Relaxed structures from a DFT study of gaseous SnH3I; name: trihydridoiodotin

They can include metastable forms and fragments. An ion may have rearranged or come apart. Learned potentials proposed many of the starting structures.

The neutral form of SnH3I (3 H, 1 I and 1 Sn atoms, singlet), relaxed in ωB97X-D3(BJ):
5
pbc="F F F"
Sn -0.137 -0.158 0.081
H -0.335 -1.321 -1.135
H -1.607 0.594 0.467
H 0.6 -0.819 1.457
I 1.479 1.704 -0.87

The cation of SnH3I (3 H, 1 I and 1 Sn atoms, charge +1, doublet), relaxed in ωB97X-D3(BJ):
5
pbc="F F F"
Sn -0.245 -0.317 0.151
H -0.168 -1.383 -1.144
H -1.678 0.511 0.433
H 0.769 -0.604 1.464
I 1.322 1.793 -0.904

The anion of SnH3I (3 H, 1 I and 1 Sn atoms, charge -1, doublet), relaxed in ωB97X-D3(BJ):
5
pbc="F F F"
Sn -0.308 0.11 0.091
H -0.322 -1.141 -1.117
H -1.982 -0.043 0.716
H 0.57 -0.639 1.392
I 2.041 1.713 -1.081
